Relaxed structures from a DFT study of an adlayer of RuCp on Al-terminated RuAl(100)

They can include metastable forms and reference structures, such as a clean host or a free molecule. Learned potentials proposed many of the starting structures, and made any amorphous part.

A slab (Al72C25H25Ru59), relaxed in rev-vdW-DF2 with the first 72 atoms held:
181
Lattice="12.6974 0 0 0 12.6974 0 0 0 27.5" pbc="T T F"
Al 0 0 6
Al 4.233 0 6
Al 8.465 0 6
Al 2.116 2.116 6
Al 6.349 2.116 6
Al 10.581 2.116 6
Al 0 4.233 6
Al 4.233 4.233 6
Al 8.465 4.233 6
Al 2.116 6.349 6
Al 6.349 6.349 6
Al 10.581 6.349 6
Al 0 8.465 6
Al 4.233 8.465 6
Al 8.465 8.465 6
Al 2.116 10.581 6
Al 6.349 10.581 6
Al 10.581 10.581 6
Ru 2.116 0 7.496
Ru 6.349 0 7.496
Ru 10.581 0 7.496
Ru 0 2.116 7.496
Ru 4.233 2.116 7.496
Ru 8.465 2.116 7.496
Ru 2.116 4.233 7.496
Ru 6.349 4.233 7.496
Ru 10.581 4.233 7.496
Ru 0 6.349 7.496
Ru 4.233 6.349 7.496
Ru 8.465 6.349 7.496
Ru 2.116 8.465 7.496
Ru 6.349 8.465 7.496
Ru 10.581 8.465 7.496
Ru 0 10.581 7.496
Ru 4.233 10.581 7.496
Ru 8.465 10.581 7.496
Al 0 0 8.993
Al 4.233 0 8.993
Al 8.465 0 8.993
Al 2.116 2.116 8.993
Al 6.349 2.116 8.993
Al 10.581 2.116 8.993
Al 0 4.233 8.993
Al 4.233 4.233 8.993
Al 8.465 4.233 8.993
Al 2.116 6.349 8.993
Al 6.349 6.349 8.993
Al 10.581 6.349 8.993
Al 0 8.465 8.993
Al 4.233 8.465 8.993
Al 8.465 8.465 8.993
Al 2.116 10.581 8.993
Al 6.349 10.581 8.993
Al 10.581 10.581 8.993
Ru 2.116 0 10.489
Ru 6.349 0 10.489
Ru 10.581 0 10.489
Ru 0 2.116 10.489
Ru 4.233 2.116 10.489
Ru 8.465 2.116 10.489
Ru 2.116 4.233 10.489
Ru 6.349 4.233 10.489
Ru 10.581 4.233 10.489
Ru 0 6.349 10.489
Ru 4.233 6.349 10.489
Ru 8.465 6.349 10.489
Ru 2.116 8.465 10.489
Ru 6.349 8.465 10.489
Ru 10.581 8.465 10.489
Ru 0 10.581 10.489
Ru 4.233 10.581 10.489
Ru 8.465 10.581 10.489
Al 8.471 0.013 11.975
Al 2.122 2.111 11.951
Al 6.344 2.115 11.988
Al 10.573 2.12 11.988
Al 4.244 4.222 11.986
Al 8.463 4.229 11.973
Al 12.695 4.24 11.951
Al 6.337 6.335 11.98
Al 2.117 6.358 11.981
Al 10.584 6.362 11.959
Al 4.222 8.445 11.979
Al 8.467 8.47 11.957
Al 12.693 8.458 11.985
Al 2.113 10.584 11.968
Al 6.351 10.582 11.957
Al 10.592 10.595 11.973
Al 4.24 12.695 11.958
Al 12.692 12.692 11.982
Ru 2.136 0.013 13.446
Ru 10.597 4.27 13.446
Ru 6.345 8.458 13.416
Ru 4.215 2.083 13.454
Ru 8.433 2.131 13.538
Ru 0.034 2.159 13.486
Ru 2.088 4.195 13.491
Ru 4.21 6.3 13.541
Ru 12.683 6.334 13.452
Ru 8.481 6.367 13.481
Ru 10.535 8.444 13.544
Ru 0.013 10.545 13.529
Ru 4.24 10.592 13.481
Ru 8.466 10.584 13.482
Ru 6.321 12.647 13.543
Ru 10.608 0.049 13.597
Ru 6.379 4.258 13.572
Ru 2.141 8.503 13.555
Al 0.086 0.04 14.828
Al 8.453 0.008 14.776
Al 2.049 6.319 14.826
Al 10.587 10.579 14.761
Al 6.25 2.084 14.867
Al 10.621 2.241 14.88
Al 4.199 4.121 14.88
Al 8.562 4.275 14.869
Al 6.342 6.397 14.923
Al 12.68 8.373 14.884
Al 4.28 8.451 14.893
Al 8.399 8.468 14.912
Al 6.346 10.515 14.896
Al 2.145 10.671 14.893
Al 2.132 2.096 14.982
Al 12.681 4.249 14.981
Al 10.629 6.355 15.004
Al 4.189 12.696 15.005
Ru 6.349 8.486 16.361
Ru 4.245 2.089 16.485
Ru 10.561 4.276 16.481
Ru 0.115 6.341 16.48
Ru 2.013 12.695 16.484
H 8.29 2.453 17.145
H 3.131 6.505 17.059
H 11.699 12.571 17.062
H 6.488 3.951 17.156
H 1.761 8.791 17.171
H 0.342 10.264 17.186
C 2.113 6.603 17.448
C 0.014 12.456 17.458
C 9.042 3.081 17.608
C 5.743 3.313 17.617
C 1.393 7.845 17.559
C 0.72 11.207 17.57
H 6.793 1.326 17.918
H 8.019 5.085 17.88
H 10.703 1.607 17.965
C 5.901 1.94 18.006
C 10.339 2.629 18.019
C 4.438 3.747 18.018
C 8.899 4.457 17.991
H 4.058 4.763 17.952
H 8.093 10.22 18.047
C 7.286 9.493 18.116
C 5.881 9.792 18.137
H 5.43 10.781 18.074
C 0.758 0.745 18.186
C 1.378 5.611 18.18
H 0.482 1.79 18.305
H 1.663 4.569 18.301
H 8.386 7.54 18.343
C 7.441 8.074 18.277
C 5.173 8.559 18.307
C 6.133 7.5 18.394
C 0.233 7.624 18.367
H 4.096 8.447 18.405
C 1.881 11.418 18.379
C 4.682 1.519 18.603
C 3.774 2.634 18.61
C 11.014 3.735 18.612
C 10.121 4.863 18.593
H 5.907 6.451 18.574
C 0.235 6.251 18.749
H 12.206 8.375 18.671
H 2.597 10.66 18.689
C 1.895 0.094 18.756
H 4.512 0.528 19.007
H 2.776 2.651 19.038
H 12.008 3.704 19.045
H 10.308 5.854 18.992
H 2.601 0.546 19.438
H 12.231 5.792 19.431

A slab (Al72C30H30Ru60), relaxed in rev-vdW-DF2 with the first 72 atoms held:
192
Lattice="12.6974 0 0 0 12.6974 0 0 0 27.5" pbc="T T F"
Al 0 0 6
Al 4.233 0 6
Al 8.465 0 6
Al 2.116 2.116 6
Al 6.349 2.116 6
Al 10.581 2.116 6
Al 0 4.233 6
Al 4.233 4.233 6
Al 8.465 4.233 6
Al 2.116 6.349 6
Al 6.349 6.349 6
Al 10.581 6.349 6
Al 0 8.465 6
Al 4.233 8.465 6
Al 8.465 8.465 6
Al 2.116 10.581 6
Al 6.349 10.581 6
Al 10.581 10.581 6
Ru 2.116 0 7.496
Ru 6.349 0 7.496
Ru 10.581 0 7.496
Ru 0 2.116 7.496
Ru 4.233 2.116 7.496
Ru 8.465 2.116 7.496
Ru 2.116 4.233 7.496
Ru 6.349 4.233 7.496
Ru 10.581 4.233 7.496
Ru 0 6.349 7.496
Ru 4.233 6.349 7.496
Ru 8.465 6.349 7.496
Ru 2.116 8.465 7.496
Ru 6.349 8.465 7.496
Ru 10.581 8.465 7.496
Ru 0 10.581 7.496
Ru 4.233 10.581 7.496
Ru 8.465 10.581 7.496
Al 0 0 8.993
Al 4.233 0 8.993
Al 8.465 0 8.993
Al 2.116 2.116 8.993
Al 6.349 2.116 8.993
Al 10.581 2.116 8.993
Al 0 4.233 8.993
Al 4.233 4.233 8.993
Al 8.465 4.233 8.993
Al 2.116 6.349 8.993
Al 6.349 6.349 8.993
Al 10.581 6.349 8.993
Al 0 8.465 8.993
Al 4.233 8.465 8.993
Al 8.465 8.465 8.993
Al 2.116 10.581 8.993
Al 6.349 10.581 8.993
Al 10.581 10.581 8.993
Ru 2.116 0 10.489
Ru 6.349 0 10.489
Ru 10.581 0 10.489
Ru 0 2.116 10.489
Ru 4.233 2.116 10.489
Ru 8.465 2.116 10.489
Ru 2.116 4.233 10.489
Ru 6.349 4.233 10.489
Ru 10.581 4.233 10.489
Ru 0 6.349 10.489
Ru 4.233 6.349 10.489
Ru 8.465 6.349 10.489
Ru 2.116 8.465 10.489
Ru 6.349 8.465 10.489
Ru 10.581 8.465 10.489
Ru 0 10.581 10.489
Ru 4.233 10.581 10.489
Ru 8.465 10.581 10.489
Al 4.209 0.011 11.981
Al 2.139 2.107 11.982
Al 6.357 2.128 11.982
Al 10.588 2.118 11.955
Al 4.222 4.223 11.981
Al 8.441 4.244 11.981
Al 12.69 4.231 11.955
Al 6.371 6.34 11.982
Al 2.123 6.351 11.955
Al 10.589 6.361 11.982
Al 4.225 8.464 11.955
Al 8.454 8.455 11.982
Al 12.673 8.476 11.981
Al 2.125 10.593 11.981
Al 6.355 10.583 11.955
Al 10.603 10.572 11.982
Al 8.458 12.696 11.955
Al 12.687 12.688 11.981
Ru 10.552 0.006 13.44
Ru 8.492 2.113 13.438
Ru 2.087 4.238 13.44
Ru 0.027 6.346 13.438
Ru 6.319 8.471 13.44
Ru 4.26 10.578 13.438
Ru 12.681 2.125 13.494
Ru 10.596 4.227 13.493
Ru 4.216 6.357 13.495
Ru 2.13 8.46 13.493
Ru 8.448 10.589 13.495
Ru 6.363 12.692 13.493
Ru 2.054 0.016 13.569
Ru 4.29 2.106 13.569
Ru 6.287 4.248 13.569
Ru 8.522 6.339 13.569
Ru 10.519 8.481 13.569
Ru 0.057 10.571 13.569
Al 2.112 2.194 14.819
Al 8.464 4.161 14.812
Al 6.344 6.426 14.819
Al -0.001 8.394 14.812
Al 10.577 10.659 14.819
Al 4.232 12.626 14.812
Al 8.439 0.047 14.929
Al 12.559 0.009 14.935
Al 6.483 2.111 14.93
Al 10.605 2.075 14.929
Al 4.094 4.242 14.936
Al 12.671 4.279 14.929
Al 2.14 6.307 14.929
Al 10.716 6.343 14.93
Al 4.206 8.512 14.929
Al 8.326 8.474 14.936
Al 6.372 10.54 14.929
Al 2.251 10.575 14.93
Ru 8.645 2.215 16.484
Ru 1.93 4.147 16.489
Ru 0.179 6.447 16.484
Ru 6.162 8.379 16.489
Ru 4.411 10.68 16.484
Ru 10.395 12.612 16.489
H 4.13 0.967 16.864
H 2.148 1.163 16.908
H 8.362 5.2 16.864
H 6.38 5.395 16.908
H 12.594 9.432 16.863
H 10.613 9.627 16.908
C 8.437 4.224 17.341
C 12.669 8.457 17.34
C 4.203 12.689 17.341
C 2.096 2.143 17.375
C 6.328 6.375 17.375
C 10.561 10.608 17.375
H 12.571 2.31 17.641
H 10.663 4.108 17.611
H 4.106 6.542 17.641
H 2.198 8.34 17.61
H 8.339 10.776 17.642
H 6.429 12.572 17.613
C 0.867 2.715 17.841
H 4.248 2.722 17.804
H 6.297 3.606 17.776
C 9.678 3.686 17.817
C 5.099 6.947 17.841
H 8.48 6.955 17.804
H 10.529 7.839 17.776
C 1.213 7.919 17.816
H 0.016 11.186 17.803
C 9.332 11.18 17.842
H 2.063 12.072 17.774
C 5.444 12.15 17.818
C 3.187 2.938 17.891
C 7.362 3.414 17.867
C 7.419 7.17 17.891
C 11.595 7.647 17.867
C 11.652 11.403 17.89
C 3.128 11.879 17.866
C 7.95 2.379 18.65
C 9.369 2.558 18.623
C 1.199 3.846 18.634
C 0.904 6.791 18.622
C 5.431 8.078 18.634
C 3.715 10.844 18.649
C 5.134 11.022 18.623
C 9.666 12.311 18.634
C 2.621 3.997 18.659
C 12.182 6.612 18.65
C 6.853 8.229 18.659
C 11.088 12.462 18.658
H 8.946 0.21 19.175
H 11.657 0.511 19.208
H 7.395 1.63 19.21
H 10.103 1.98 19.166
H 0.479 4.442 19.174
H 3.19 4.743 19.209
H 11.627 5.863 19.211
H 1.638 6.212 19.165
H 4.711 8.674 19.175
H 7.421 8.976 19.209
H 3.159 10.094 19.209
H 5.868 10.443 19.167

A slab (Al72C30H30Ru60), relaxed in rev-vdW-DF2 with the first 72 atoms held:
192
Lattice="12.6974 0 0 0 12.6974 0 0 0 27.5" pbc="T T F"
Al 0 0 6
Al 4.233 0 6
Al 8.465 0 6
Al 2.116 2.116 6
Al 6.349 2.116 6
Al 10.581 2.116 6
Al 0 4.233 6
Al 4.233 4.233 6
Al 8.465 4.233 6
Al 2.116 6.349 6
Al 6.349 6.349 6
Al 10.581 6.349 6
Al 0 8.465 6
Al 4.233 8.465 6
Al 8.465 8.465 6
Al 2.116 10.581 6
Al 6.349 10.581 6
Al 10.581 10.581 6
Ru 2.116 0 7.496
Ru 6.349 0 7.496
Ru 10.581 0 7.496
Ru 0 2.116 7.496
Ru 4.233 2.116 7.496
Ru 8.465 2.116 7.496
Ru 2.116 4.233 7.496
Ru 6.349 4.233 7.496
Ru 10.581 4.233 7.496
Ru 0 6.349 7.496
Ru 4.233 6.349 7.496
Ru 8.465 6.349 7.496
Ru 2.116 8.465 7.496
Ru 6.349 8.465 7.496
Ru 10.581 8.465 7.496
Ru 0 10.581 7.496
Ru 4.233 10.581 7.496
Ru 8.465 10.581 7.496
Al 0 0 8.993
Al 4.233 0 8.993
Al 8.465 0 8.993
Al 2.116 2.116 8.993
Al 6.349 2.116 8.993
Al 10.581 2.116 8.993
Al 0 4.233 8.993
Al 4.233 4.233 8.993
Al 8.465 4.233 8.993
Al 2.116 6.349 8.993
Al 6.349 6.349 8.993
Al 10.581 6.349 8.993
Al 0 8.465 8.993
Al 4.233 8.465 8.993
Al 8.465 8.465 8.993
Al 2.116 10.581 8.993
Al 6.349 10.581 8.993
Al 10.581 10.581 8.993
Ru 2.116 0 10.489
Ru 6.349 0 10.489
Ru 10.581 0 10.489
Ru 0 2.116 10.489
Ru 4.233 2.116 10.489
Ru 8.465 2.116 10.489
Ru 2.116 4.233 10.489
Ru 6.349 4.233 10.489
Ru 10.581 4.233 10.489
Ru 0 6.349 10.489
Ru 4.233 6.349 10.489
Ru 8.465 6.349 10.489
Ru 2.116 8.465 10.489
Ru 6.349 8.465 10.489
Ru 10.581 8.465 10.489
Ru 0 10.581 10.489
Ru 4.233 10.581 10.489
Ru 8.465 10.581 10.489
Al 4.219 0 11.986
Al 8.467 0.001 11.95
Al 2.129 2.115 11.986
Al 6.345 2.132 11.988
Al 10.578 2.115 11.95
Al 0.002 4.234 11.95
Al 4.236 4.215 11.988
Al 8.452 4.233 11.986
Al 2.114 6.347 11.95
Al 6.361 6.347 11.986
Al 10.577 6.365 11.988
Al 8.468 8.448 11.988
Al 4.234 8.466 11.951
Al 12.684 8.466 11.986
Al 2.112 10.597 11.988
Al 6.346 10.579 11.95
Al 10.594 10.58 11.986
Al 0.003 12.68 11.988
Ru 10.563 0.019 13.444
Ru 8.482 2.096 13.445
Ru 2.098 4.251 13.444
Ru 0.018 6.329 13.444
Ru 6.33 8.483 13.444
Ru 4.25 10.561 13.444
Ru 12.667 2.144 13.484
Ru 10.609 4.203 13.485
Ru 4.202 6.376 13.484
Ru 2.145 8.436 13.485
Ru 8.435 10.608 13.484
Ru 6.377 12.668 13.485
Ru 2.087 0.036 13.573
Ru 4.261 2.078 13.573
Ru 6.319 4.268 13.573
Ru 8.493 6.311 13.573
Ru 10.552 8.501 13.573
Ru 0.029 10.544 13.573
Al 12.601 0.032 14.861
Al 6.443 2.083 14.861
Al 2.08 2.217 14.866
Al 8.499 4.128 14.87
Al 4.136 4.264 14.861
Al 10.676 6.315 14.86
Al 6.313 6.45 14.867
Al 0.034 8.361 14.87
Al 8.369 8.497 14.861
Al 2.211 10.548 14.861
Al 10.546 10.683 14.867
Al 4.266 12.593 14.869
Al 8.481 0.004 14.97
Al 10.563 2.11 14.973
Al 0.016 4.237 14.969
Al 2.098 6.342 14.972
Al 4.249 8.468 14.97
Al 6.331 10.574 14.972
Ru 10.588 0.018 16.476
Ru 8.453 2.091 16.478
Ru 2.124 4.25 16.476
Ru 12.685 6.324 16.477
Ru 6.357 8.483 16.476
Ru 4.221 10.556 16.477
H 4.488 2.539 17.083
H 6.075 3.784 17.086
H 8.721 6.774 17.083
H 10.308 8.016 17.085
H 0.254 11.003 17.082
H 1.844 12.251 17.085
H 4.254 0.683 17.524
H 2.069 1.418 17.498
H 8.483 4.915 17.53
H 6.303 5.653 17.505
H 0.018 9.147 17.53
H 10.533 9.883 17.5
C 3.643 3.027 17.556
C 6.92 3.296 17.56
C 7.877 7.262 17.557
C 11.152 7.528 17.559
C 12.107 11.492 17.556
C 2.689 11.763 17.558
C 2.348 2.435 17.74
C 6.583 6.67 17.744
C 10.812 10.9 17.741
C 8.21 3.893 17.759
C 12.442 8.126 17.759
C 3.98 12.36 17.754
C 12.107 0.081 18.18
C 6.926 2.003 18.172
C 3.642 4.314 18.18
C 11.157 6.235 18.171
C 7.875 8.55 18.179
C 2.694 10.472 18.172
H 0.25 0.76 18.273
H 6.09 1.316 18.252
H 4.482 4.993 18.274
H 10.322 5.548 18.25
H 8.715 9.23 18.271
H 1.857 9.786 18.254
C 1.54 3.374 18.447
C 10.005 11.839 18.449
C 9.019 2.954 18.462
C 0.554 7.186 18.463
C 5.774 7.609 18.45
C 4.789 11.421 18.46
C 10.814 0.293 18.723
C 8.216 1.795 18.721
H 0.509 3.208 18.748
C 2.348 4.526 18.722
C 12.448 6.027 18.721
C 6.582 8.762 18.722
C 3.985 10.263 18.721
H 10.047 3.122 18.773
H 1.581 7.354 18.774
H 4.744 7.444 18.753
H 5.817 11.589 18.77
H 8.974 11.674 18.75
H 8.497 0.927 19.302
H 10.535 1.158 19.309
H 0.031 5.159 19.301
H 2.069 5.391 19.308
H 4.265 9.396 19.303
H 6.303 9.628 19.307

A slab (Al72C30H30Ru60), relaxed in rev-vdW-DF2 with the first 72 atoms held:
192
Lattice="12.6974 0 0 0 12.6974 0 0 0 27.5" pbc="T T F"
Al 0 0 6
Al 4.233 0 6
Al 8.465 0 6
Al 2.116 2.116 6
Al 6.349 2.116 6
Al 10.581 2.116 6
Al 0 4.233 6
Al 4.233 4.233 6
Al 8.465 4.233 6
Al 2.116 6.349 6
Al 6.349 6.349 6
Al 10.581 6.349 6
Al 0 8.465 6
Al 4.233 8.465 6
Al 8.465 8.465 6
Al 2.116 10.581 6
Al 6.349 10.581 6
Al 10.581 10.581 6
Ru 2.116 0 7.496
Ru 6.349 0 7.496
Ru 10.581 0 7.496
Ru 0 2.116 7.496
Ru 4.233 2.116 7.496
Ru 8.465 2.116 7.496
Ru 2.116 4.233 7.496
Ru 6.349 4.233 7.496
Ru 10.581 4.233 7.496
Ru 0 6.349 7.496
Ru 4.233 6.349 7.496
Ru 8.465 6.349 7.496
Ru 2.116 8.465 7.496
Ru 6.349 8.465 7.496
Ru 10.581 8.465 7.496
Ru 0 10.581 7.496
Ru 4.233 10.581 7.496
Ru 8.465 10.581 7.496
Al 0 0 8.993
Al 4.233 0 8.993
Al 8.465 0 8.993
Al 2.116 2.116 8.993
Al 6.349 2.116 8.993
Al 10.581 2.116 8.993
Al 0 4.233 8.993
Al 4.233 4.233 8.993
Al 8.465 4.233 8.993
Al 2.116 6.349 8.993
Al 6.349 6.349 8.993
Al 10.581 6.349 8.993
Al 0 8.465 8.993
Al 4.233 8.465 8.993
Al 8.465 8.465 8.993
Al 2.116 10.581 8.993
Al 6.349 10.581 8.993
Al 10.581 10.581 8.993
Ru 2.116 0 10.489
Ru 6.349 0 10.489
Ru 10.581 0 10.489
Ru 0 2.116 10.489
Ru 4.233 2.116 10.489
Ru 8.465 2.116 10.489
Ru 2.116 4.233 10.489
Ru 6.349 4.233 10.489
Ru 10.581 4.233 10.489
Ru 0 6.349 10.489
Ru 4.233 6.349 10.489
Ru 8.465 6.349 10.489
Ru 2.116 8.465 10.489
Ru 6.349 8.465 10.489
Ru 10.581 8.465 10.489
Ru 0 10.581 10.489
Ru 4.233 10.581 10.489
Ru 8.465 10.581 10.489
Al 6.353 2.115 11.948
Al 2.12 6.348 11.948
Al 10.585 10.58 11.948
Al 0.011 -0.001 11.987
Al 8.465 0.003 11.953
Al 2.104 2.115 11.983
Al 10.579 2.127 11.988
Al 4.232 4.235 11.953
Al 8.476 4.232 11.987
Al 12.691 4.215 11.986
Al 10.569 6.347 11.983
Al 6.347 6.36 11.988
Al 8.459 8.447 11.986
Al 0 8.467 11.953
Al 4.244 8.464 11.987
Al 2.114 10.592 11.988
Al 6.336 10.579 11.983
Al 4.227 12.68 11.986
Ru 6.363 0.021 13.44
Ru 2.131 4.253 13.44
Ru 10.596 8.486 13.44
Ru 4.268 2.142 13.483
Ru 8.44 2.1 13.451
Ru 6.323 4.198 13.492
Ru 4.207 6.332 13.451
Ru 0.036 6.374 13.483
Ru 2.091 8.431 13.491
Ru 8.501 10.607 13.483
Ru 12.672 10.565 13.451
Ru 10.555 12.663 13.492
Ru 2.14 0.029 13.567
Ru 12.662 2.074 13.57
Ru 10.605 4.261 13.568
Ru 8.43 6.306 13.57
Ru 6.373 8.494 13.567
Ru 4.197 10.539 13.569
Al 2.153 2.209 14.835
Al 10.618 6.441 14.835
Al 6.385 10.674 14.835
Al 4.322 0.028 14.859
Al 10.477 2.084 14.859
Al 8.434 4.128 14.898
Al 0.09 4.261 14.859
Al 6.245 6.317 14.858
Al 4.201 8.36 14.898
Al 8.555 8.493 14.859
Al 2.012 10.549 14.858
Al 12.666 12.592 14.898
Al 8.446 0.006 14.958
Al 6.362 2.101 14.999
Al 4.214 4.239 14.957
Al 2.129 6.333 14.999
Al 12.679 8.471 14.957
Al 10.595 10.566 14.999
Ru 8.479 2.074 16.494
Ru 2.109 4.205 16.466
Ru 4.247 6.306 16.494
Ru 10.575 8.438 16.466
Ru 0.015 10.538 16.494
Ru 6.341 12.671 16.467
H 12.506 2.391 17.011
H 8.275 6.624 17.01
H 4.044 10.851 17.01
H 2.254 1.287 17.207
H 10.942 3.639 17.164
H 10.721 5.521 17.212
H 6.709 7.873 17.16
H 6.492 9.754 17.217
H 2.477 12.104 17.161
C 0.659 2.859 17.493
C 9.126 7.092 17.493
C 4.893 11.322 17.493
C 1.972 2.278 17.551
C 10.104 3.12 17.615
C 10.439 6.512 17.553
C 5.873 7.351 17.613
C 6.207 10.745 17.557
C 1.64 11.584 17.613
H 0.148 0.539 17.906
H 8.615 4.774 17.902
H 4.382 9.002 17.911
H 10.891 1.03 17.968
C 8.856 3.723 17.978
H 6.665 5.262 17.955
C 4.625 7.951 17.982
H 2.43 9.494 17.96
C 0.392 12.185 17.98
C 10.091 1.758 18.057
C 5.864 5.987 18.05
C 1.63 10.221 18.053
C 0.674 4.079 18.241
C 9.138 8.312 18.24
C 4.902 12.544 18.238
C 2.802 3.157 18.31
C 11.267 7.392 18.312
C 7.032 11.628 18.315
H 4.05 0.491 18.438
H 12.522 4.725 18.445
H 8.289 8.959 18.442
H 3.849 2.975 18.535
H 12.314 7.211 18.538
H 8.079 11.449 18.544
C 8.06 2.726 18.61
C 3.833 6.951 18.613
C 12.296 11.186 18.612
C 6.218 0.036 18.735
C 8.833 1.522 18.668
C 1.992 4.263 18.736
C 4.608 5.747 18.664
C 10.456 8.497 18.736
C 0.373 9.983 18.666
H 7.065 2.882 19.018
H 2.838 7.104 19.025
H 11.301 11.34 19.022
H 8.56 0.6 19.16
H 4.338 4.823 19.152
H 0.103 9.059 19.156
H 6.515 0.851 19.382
H 2.293 5.075 19.384
H 10.756 9.311 19.384

A slab (Al72C30H30Ru60), relaxed in rev-vdW-DF2 with the first 72 atoms held:
192
Lattice="12.6974 0 0 0 12.6974 0 0 0 27.5" pbc="T T F"
Al 0 0 6
Al 4.233 0 6
Al 8.465 0 6
Al 2.116 2.116 6
Al 6.349 2.116 6
Al 10.581 2.116 6
Al 0 4.233 6
Al 4.233 4.233 6
Al 8.465 4.233 6
Al 2.116 6.349 6
Al 6.349 6.349 6
Al 10.581 6.349 6
Al 0 8.465 6
Al 4.233 8.465 6
Al 8.465 8.465 6
Al 2.116 10.581 6
Al 6.349 10.581 6
Al 10.581 10.581 6
Ru 2.116 0 7.496
Ru 6.349 0 7.496
Ru 10.581 0 7.496
Ru 0 2.116 7.496
Ru 4.233 2.116 7.496
Ru 8.465 2.116 7.496
Ru 2.116 4.233 7.496
Ru 6.349 4.233 7.496
Ru 10.581 4.233 7.496
Ru 0 6.349 7.496
Ru 4.233 6.349 7.496
Ru 8.465 6.349 7.496
Ru 2.116 8.465 7.496
Ru 6.349 8.465 7.496
Ru 10.581 8.465 7.496
Ru 0 10.581 7.496
Ru 4.233 10.581 7.496
Ru 8.465 10.581 7.496
Al 0 0 8.993
Al 4.233 0 8.993
Al 8.465 0 8.993
Al 2.116 2.116 8.993
Al 6.349 2.116 8.993
Al 10.581 2.116 8.993
Al 0 4.233 8.993
Al 4.233 4.233 8.993
Al 8.465 4.233 8.993
Al 2.116 6.349 8.993
Al 6.349 6.349 8.993
Al 10.581 6.349 8.993
Al 0 8.465 8.993
Al 4.233 8.465 8.993
Al 8.465 8.465 8.993
Al 2.116 10.581 8.993
Al 6.349 10.581 8.993
Al 10.581 10.581 8.993
Ru 2.116 0 10.489
Ru 6.349 0 10.489
Ru 10.581 0 10.489
Ru 0 2.116 10.489
Ru 4.233 2.116 10.489
Ru 8.465 2.116 10.489
Ru 2.116 4.233 10.489
Ru 6.349 4.233 10.489
Ru 10.581 4.233 10.489
Ru 0 6.349 10.489
Ru 4.233 6.349 10.489
Ru 8.465 6.349 10.489
Ru 2.116 8.465 10.489
Ru 6.349 8.465 10.489
Ru 10.581 8.465 10.489
Ru 0 10.581 10.489
Ru 4.233 10.581 10.489
Ru 8.465 10.581 10.489
Al 10.579 2.118 11.95
Al 4.233 8.462 11.95
Al 4.212 0.007 11.983
Al 8.465 -0.001 11.951
Al 2.133 2.114 11.987
Al 6.349 2.135 11.985
Al 0.003 4.234 11.951
Al 4.233 4.219 11.988
Al 8.45 4.236 11.987
Al 2.114 6.346 11.951
Al 6.364 6.345 11.986
Al 10.581 6.362 11.989
Al 8.465 8.446 11.985
Al 12.679 8.467 11.988
Al 2.114 10.593 11.983
Al 6.349 10.583 11.95
Al 10.6 10.574 11.984
Al 0 12.684 11.984
Ru 10.563 0.017 13.435
Ru 8.484 2.097 13.444
Ru 2.099 4.253 13.448
Ru 0.017 6.327 13.45
Ru 6.327 8.486 13.442
Ru 4.248 10.564 13.432
Ru 12.668 2.143 13.486
Ru 10.612 4.207 13.492
Ru 4.203 6.37 13.492
Ru 2.14 8.435 13.484
Ru 8.44 10.596 13.479
Ru 6.372 12.684 13.479
Ru 2.069 0.026 13.57
Ru 4.274 2.09 13.574
Ru 6.311 4.26 13.577
Ru 8.504 6.32 13.578
Ru 10.54 8.49 13.576
Ru 0.043 10.553 13.572
Al 2.086 2.219 14.841
Al 8.495 4.129 14.841
Al 6.322 6.453 14.835
Al 0.028 8.359 14.848
Al 10.556 10.677 14.832
Al 4.254 12.6 14.83
Al 8.463 0.008 14.947
Al 12.589 0.032 14.891
Al 6.456 2.093 14.895
Al 4.131 4.264 14.899
Al 10.683 6.314 14.9
Al 4.231 8.482 14.947
Al 8.354 8.488 14.892
Al 2.22 10.546 14.884
Al 6.347 10.579 14.945
Al 10.575 2.095 14.959
Al 0.014 4.248 14.978
Al 2.104 6.33 14.979
Ru 8.523 2.104 16.488
Ru 2.092 4.205 16.499
Ru 0.028 6.365 16.501
Ru 6.276 8.486 16.48
Ru 4.286 10.604 16.457
Ru 10.518 12.665 16.463
H 2.661 0.294 16.952
H 6.485 5.536 16.974
H 12.187 10.31 16.984
H 4.101 2.094 17.139
H 8.477 5.051 17.061
H 10.718 8.467 17.159
H 6.099 3.671 17.255
H 8.762 7.033 17.291
H 1.418 1.474 17.448
C 6.558 6.532 17.399
C 8.324 4.053 17.461
H 0.695 9.083 17.497
C 11.595 11.04 17.515
C 3.211 12.237 17.491
C 3.334 2.706 17.602
C 7.07 3.35 17.621
C 7.763 7.299 17.622
C 11.479 7.847 17.619
H 9.531 10.111 17.609
H 5.291 0.404 17.685
C 1.94 2.373 17.749
C 0.173 8.179 17.781
C 10.201 10.936 17.837
H 1.61 10.725 17.936
C 4.59 12.295 17.878
C 2.656 11.006 17.963
C 12.092 12.275 18.039
H 4.457 6.835 18.142
C 5.489 7.178 18.106
H 0.431 12.593 18.063
C 9.326 3.322 18.18
C 11.254 6.582 18.25
H 10.373 3.604 18.261
C 3.555 3.96 18.254
H 4.51 4.458 18.395
H 10.3 6.08 18.378
C 7.307 2.215 18.452
C 1.313 3.429 18.459
C 0.797 7.111 18.477
C 7.428 8.398 18.472
C 9.833 12.125 18.526
C 3.699 10.284 18.61
C 4.892 11.084 18.56
C 11.002 0.256 18.65
H 0.263 3.438 18.73
H 6.559 1.518 18.818
C 8.682 2.212 18.799
C 2.312 4.404 18.776
C 12.494 6.132 18.772
H 1.845 7.096 18.754
C 6.043 8.305 18.775
H 8.118 9.136 18.873
H 8.835 12.328 18.897
H 5.864 10.849 18.977
H 3.57 9.319 19.092
H 11.085 1.21 19.159
H 12.623 5.241 19.373
H 2.179 5.285 19.389
H 9.139 1.528 19.498
H 5.519 8.941 19.473
